Relaxed structures: Fddd BaAu2P4(001) on P-3m1 Pr2O2Se(0001)

4 cells of BaAu2P4(001) on 8 of Pr2O2Se(0001), with [110] along [5-4-10]; the film is strained by +1.9% and −4.8% in the plane and +2.9% along its normal. The learned potential PET-MAD placed the film on the substrate, for up to three pairs of terminations. DFT then relaxed up to 6 Å on each side of the interface, with the rest of the substrate held and the rest of the film rigid, and the same atoms of each slab alone.

The interface (40 Au, 20 Ba, 48 O, 80 P, 48 Pr and 24 Se atoms), relaxed in r2SCAN+rVV10:
260
Lattice="-2.0142 10.4661 0 -10.071 -3.4887 0 0 0 61.44" pbc="T T F"
O -10.073 -1.165 6.6
O -6.044 -1.165 6.6
O -8.059 2.324 6.6
O -4.03 2.324 6.6
O -10.073 5.813 6.6
O -6.044 5.813 6.6
O -2.016 5.813 6.6
O -4.03 9.301 6.6
Pr -8.06 -2.326 7.162
Pr -10.074 1.162 7.162
Pr -6.046 1.162 7.162
Pr -2.017 1.162 7.162
Pr -8.06 4.651 7.162
Pr -4.031 4.651 7.162
Pr -6.046 8.14 7.162
Pr -2.017 8.14 7.162
Se -8.058 0.003 9.256
Se -4.029 0.003 9.256
Se -0.001 0.003 9.256
Se -10.072 3.492 9.256
Se -6.044 3.492 9.256
Se -2.015 3.492 9.256
Se -8.058 6.981 9.256
Se -4.029 6.981 9.256
Pr -10.071 -1.163 11.347
Pr -6.043 -1.163 11.347
Pr -8.057 2.326 11.347
Pr -4.028 2.326 11.347
Pr -10.071 5.815 11.347
Pr -6.043 5.814 11.347
Pr -2.014 5.814 11.347
Pr -4.028 9.303 11.347
O -8.057 -2.326 11.961
O -10.071 1.163 11.961
O -6.043 1.163 11.961
O -2.014 1.163 11.961
O -8.057 4.652 11.961
O -4.028 4.652 11.961
O -6.043 8.14 11.961
O -2.014 8.14 11.961
O -10.071 -1.163 13.738
O -6.043 -1.163 13.738
O -8.057 2.326 13.738
O -4.028 2.326 13.738
O -10.071 5.815 13.738
O -6.043 5.814 13.738
O -2.014 5.814 13.738
O -4.028 9.303 13.738
Pr -8.057 -2.326 14.352
Pr -10.071 1.163 14.352
Pr -6.043 1.163 14.352
Pr -2.014 1.163 14.352
Pr -8.057 4.652 14.352
Pr -4.028 4.652 14.352
Pr -6.043 8.14 14.352
Pr -2.014 8.14 14.352
Se -8.057 0 16.391
Se -4.028 0 16.391
Se 0 0 16.391
Se -10.071 3.489 16.391
Se -6.043 3.489 16.391
Se -2.014 3.489 16.391
Se -8.057 6.977 16.391
Se -4.028 6.977 16.391
Pr -10.071 -1.163 18.429
Pr -6.043 -1.163 18.429
Pr -8.057 2.326 18.429
Pr -4.028 2.326 18.429
Pr -10.071 5.815 18.429
Pr -6.043 5.814 18.429
Pr -2.014 5.814 18.429
Pr -4.028 9.303 18.429
O -8.057 -2.326 19.043
O -10.071 1.163 19.043
O -6.043 1.163 19.043
O -2.014 1.163 19.043
O -8.057 4.652 19.043
O -4.028 4.652 19.043
O -6.043 8.14 19.043
O -2.014 8.14 19.043
O -10.071 -1.163 20.82
O -6.043 -1.163 20.82
O -8.057 2.326 20.82
O -4.028 2.326 20.82
O -10.071 5.815 20.82
O -6.043 5.814 20.82
O -2.014 5.814 20.82
O -4.028 9.303 20.82
Pr -8.057 -2.335 21.434
Pr -10.07 1.161 21.436
Pr -6.035 1.157 21.441
Pr -2.023 1.163 21.44
Pr -8.055 4.652 21.435
Pr -4.026 4.657 21.441
Pr -6.039 8.142 21.449
Pr -2.017 8.139 21.439
Se -8.038 -0.06 23.458
Se -4.019 -0.017 23.489
Se -0.05 0.019 23.468
Se -10.048 3.501 23.457
Se -6.042 3.511 23.476
Se -1.999 3.489 23.466
Se -8.045 6.946 23.507
Se -4.022 6.989 23.489
Pr -7.995 2.178 25.394
Pr -10.231 5.872 25.419
Pr -3.985 2.364 25.513
Pr -6.017 -1.205 25.572
Pr -10.103 -1.137 25.574
Pr -5.946 5.824 25.553
Pr -1.961 5.816 25.562
Pr -4.041 9.264 25.641
O -9.972 1.221 25.928
O -8.129 -2.361 26.037
O -5.94 1.13 26.008
O -3.997 4.707 25.965
O -2.04 1.125 26.085
O -6.037 8.077 26.131
O -2.001 8.142 26.066
O -8.191 4.57 26.232
P -8.231 4.79 27.883
P -8.135 0.049 28.25
P -2.034 3.82 28.204
Au -8.533 7.109 28.209
Au -1.008 0.827 28.537
Au -7.036 2.096 28.463
P -6.219 4.293 28.58
P -6.459 -1.071 28.865
P -10.24 -0.495 28.872
P -4.119 9.288 28.925
Au -2.434 5.941 29.054
P -2.55 8.137 29.852
Ba -4.017 1.672 30.212
Ba -5.814 6.985 30.156
Ba -9.52 2.721 30.321
Ba -8.707 -2.774 30.655
P -6.019 -1.41 32.206
P -1.456 -0.239 32.186
P -6.959 0.566 32.161
P -1.513 2.948 32.183
P -7.006 3.774 32.193
P -2.422 4.947 32.17
P -7.99 5.72 32.21
P -2.488 8.284 32.199
Au -3.726 -0.879 32.347
Au -9.274 0.01 32.325
Au -4.719 4.376 32.279
Au -10.253 5.134 32.456
Au -8.792 -2.624 34.067
Au -4.26 1.736 34.067
Au -9.799 2.609 34.067
Au -5.267 6.969 34.067
P -6.497 -2.073 34.26
P -1.014 0.31 34.259
P -6.553 1.182 34.259
P -1.965 2.288 34.26
P -7.504 3.16 34.26
P -2.022 5.543 34.259
P -7.561 6.415 34.259
P -2.972 7.521 34.26
Ba -3.756 -0.885 36.016
Ba -9.295 -0.013 36.016
Ba -4.763 4.348 36.016
Ba -10.302 5.22 36.016
P -0.449 0.92 37.803
P -2.516 1.665 37.806
P -5.988 1.792 37.803
P -8.055 2.537 37.806
P -1.456 6.153 37.803
P -3.523 6.898 37.806
P -6.995 7.026 37.803
P -9.062 7.77 37.806
Au -6.528 -0.451 37.901
Au -1.996 3.91 37.901
Au -7.535 4.782 37.901
Au -3.003 9.143 37.901
Au -3.761 -0.884 39.794
Au -9.3 -0.012 39.794
Au -4.768 4.349 39.794
Au -10.307 5.221 39.794
P -9.818 -2.257 39.888
P -3.217 1.359 39.891
P -5.286 2.103 39.888
P -8.756 2.231 39.891
P -10.825 2.976 39.888
P -4.224 6.592 39.891
P -6.293 7.337 39.888
P -9.763 7.464 39.891
Ba -6.53 -0.445 41.679
Ba -1.998 3.916 41.679
Ba -7.537 4.789 41.679
Ba -3.005 9.149 41.679
P -9.263 -1.639 43.437
P -3.779 0.743 43.439
P -9.318 1.615 43.439
P -4.732 2.722 43.437
P -10.271 3.594 43.437
P -4.786 5.976 43.439
P -10.325 6.848 43.439
P -5.739 7.955 43.437
Au -1.487 1.303 43.627
Au -7.026 2.175 43.627
Au -2.494 6.536 43.627
Au -8.034 7.408 43.627
Au -6.526 -0.444 45.311
Au -1.994 3.917 45.311
Au -7.533 4.789 45.311
Au -3.001 9.15 45.311
P -8.819 -0.998 45.504
P -4.231 0.108 45.504
P -9.77 0.98 45.504
P -4.288 3.363 45.504
P -9.827 4.235 45.504
P -5.238 5.341 45.504
P -10.777 6.213 45.504
P -5.295 8.596 45.504
Ba -1.49 1.296 47.26
Ba -7.029 2.168 47.26
Ba -2.497 6.529 47.26
Ba -8.036 7.401 47.26
P -8.254 -0.388 49.047
P -3.722 3.973 49.047
P -9.261 4.845 49.047
P -4.729 9.206 49.047
Au -8.794 -2.632 49.145
P -4.782 -0.515 49.051
P -10.321 0.357 49.051
Au -4.262 1.729 49.145
Au -9.801 2.602 49.145
P -5.789 4.718 49.051
P -11.328 5.59 49.051
Au -5.269 6.962 49.145
P -5.469 -0.809 51.138
P -7.563 -0.085 51.131
Au -1.49 1.298 51.105
Au -7.029 2.17 51.105
P -0.937 3.551 51.138
P -3.031 4.276 51.131
P -6.476 4.424 51.138
P -8.57 5.148 51.131
Au -2.497 6.531 51.105
Au -8.036 7.403 51.105
P -1.944 8.784 51.138
P -4.038 9.508 51.131
Ba -8.792 -2.621 52.962
Ba -4.26 1.74 52.962
Ba -9.799 2.612 52.962
Ba -5.267 6.973 52.962
P -6.034 -1.348 54.61
P -1.465 -0.41 54.605
P -7.004 0.462 54.605
P -1.502 3.013 54.61
P -7.041 3.885 54.61
P -2.473 4.822 54.605
P -8.011 5.695 54.605
P -2.51 8.246 54.61
Au -3.748 -0.873 54.807
Au -9.287 -0.001 54.807
Au -4.755 4.36 54.807
Au -10.294 5.232 54.807

The strained slab of Fddd BaAu2P4(001) alone (40 Au, 20 Ba and 80 P atoms), relaxed in r2SCAN+rVV10:
140
Lattice="-2.0142 10.4661 0 -10.071 -3.4887 0 0 0 40.32" pbc="T T F"
P -0.623 2.719 6.681
Au -1.179 0.488 6.92
P -7.036 -0.344 6.957
P -2.488 3.569 7.037
Au -6.775 2.036 7.074
P -6.624 4.367 7.08
Au -8.35 7.848 7.111
P -8.383 5.482 7.225
P -4.082 8.961 7.623
P -9.03 0.09 7.704
Au -2.473 5.61 8.105
P -2.508 7.926 8.63
Ba -4.021 1.449 8.957
Ba -9.428 2.932 8.961
Ba -5.679 6.755 8.987
Ba -8.858 -2.848 9.153
P -6.064 -1.496 10.879
P -1.488 -0.314 10.898
P -6.932 0.521 10.86
P -1.476 2.888 10.886
P -6.979 3.751 10.907
P -2.401 4.87 10.876
P -7.974 5.696 10.918
P -2.453 8.255 10.942
Au -9.248 -0.024 10.965
Au -4.685 4.288 11.013
Au -3.752 -1.013 11.059
Au -10.241 5.176 11.185
Au -8.779 -2.675 12.767
Au -4.247 1.686 12.767
Au -9.786 2.558 12.767
Au -5.254 6.919 12.767
P -6.484 -2.123 12.961
P -1.002 0.26 12.96
P -6.541 1.132 12.96
P -1.952 2.238 12.961
P -7.491 3.11 12.961
P -2.009 5.493 12.96
P -7.548 6.365 12.96
P -2.959 7.471 12.961
Ba -3.743 -0.935 14.716
Ba -9.282 -0.063 14.716
Ba -4.75 4.298 14.716
Ba -10.289 5.17 14.716
P -0.436 0.87 16.503
P -2.503 1.615 16.507
P -5.975 1.742 16.503
P -8.042 2.487 16.507
P -1.443 6.103 16.503
P -3.51 6.848 16.507
P -6.982 6.975 16.503
P -9.049 7.72 16.507
Au -6.515 -0.501 16.602
Au -1.983 3.859 16.602
Au -7.522 4.731 16.602
Au -2.99 9.092 16.602
Au -3.748 -0.934 18.494
Au -9.287 -0.062 18.494
Au -4.756 4.299 18.494
Au -10.294 5.171 18.494
P -9.805 -2.308 18.588
P -3.204 1.309 18.592
P -5.273 2.053 18.588
P -8.743 2.181 18.592
P -10.812 2.925 18.588
P -4.211 6.542 18.592
P -6.28 7.286 18.588
P -9.75 7.414 18.592
Ba -6.517 -0.495 20.379
Ba -1.985 3.866 20.379
Ba -7.524 4.738 20.379
Ba -2.992 9.099 20.379
P -9.251 -1.689 22.138
P -3.766 0.693 22.14
P -9.305 1.565 22.14
P -4.719 2.672 22.138
P -10.258 3.544 22.138
P -4.773 5.926 22.14
P -10.312 6.798 22.14
P -5.726 7.905 22.138
Au -1.474 1.252 22.328
Au -7.014 2.124 22.328
Au -2.482 6.485 22.328
Au -8.021 7.357 22.328
Au -6.513 -0.494 24.012
Au -1.981 3.866 24.012
Au -7.52 4.739 24.012
Au -2.988 9.1 24.012
P -8.807 -1.049 24.204
P -4.218 0.057 24.205
P -9.757 0.929 24.205
P -4.275 3.312 24.204
P -9.814 4.184 24.204
P -5.225 5.29 24.205
P -10.764 6.162 24.205
P -5.282 8.545 24.204
Ba -1.477 1.245 25.961
Ba -7.016 2.117 25.961
Ba -2.484 6.478 25.961
Ba -8.023 7.35 25.961
P -8.241 -0.438 27.748
P -3.709 3.922 27.748
P -9.248 4.795 27.748
P -4.716 9.155 27.748
Au -8.781 -2.682 27.846
P -4.769 -0.566 27.751
P -10.308 0.306 27.751
Au -4.249 1.679 27.846
Au -9.788 2.551 27.846
P -5.776 4.667 27.751
P -11.315 5.539 27.751
Au -5.256 6.912 27.846
P -5.456 -0.86 29.838
P -7.55 -0.136 29.831
Au -1.477 1.247 29.805
Au -7.016 2.119 29.805
P -0.924 3.501 29.838
P -3.018 4.225 29.831
P -6.463 4.373 29.838
P -8.557 5.097 29.831
Au -2.484 6.48 29.805
Au -8.023 7.352 29.805
P -1.931 8.734 29.838
P -4.025 9.458 29.831
Ba -8.779 -2.672 31.663
Ba -4.247 1.689 31.663
Ba -9.786 2.561 31.663
Ba -5.254 6.922 31.663
P -6.021 -1.398 33.311
P -1.452 -0.461 33.306
P -6.992 0.411 33.306
P -1.49 2.963 33.311
P -7.029 3.835 33.311
P -2.46 4.772 33.306
P -7.999 5.644 33.306
P -2.497 8.196 33.311
Au -3.735 -0.924 33.508
Au -9.274 -0.052 33.508
Au -4.742 4.309 33.508
Au -10.281 5.182 33.508
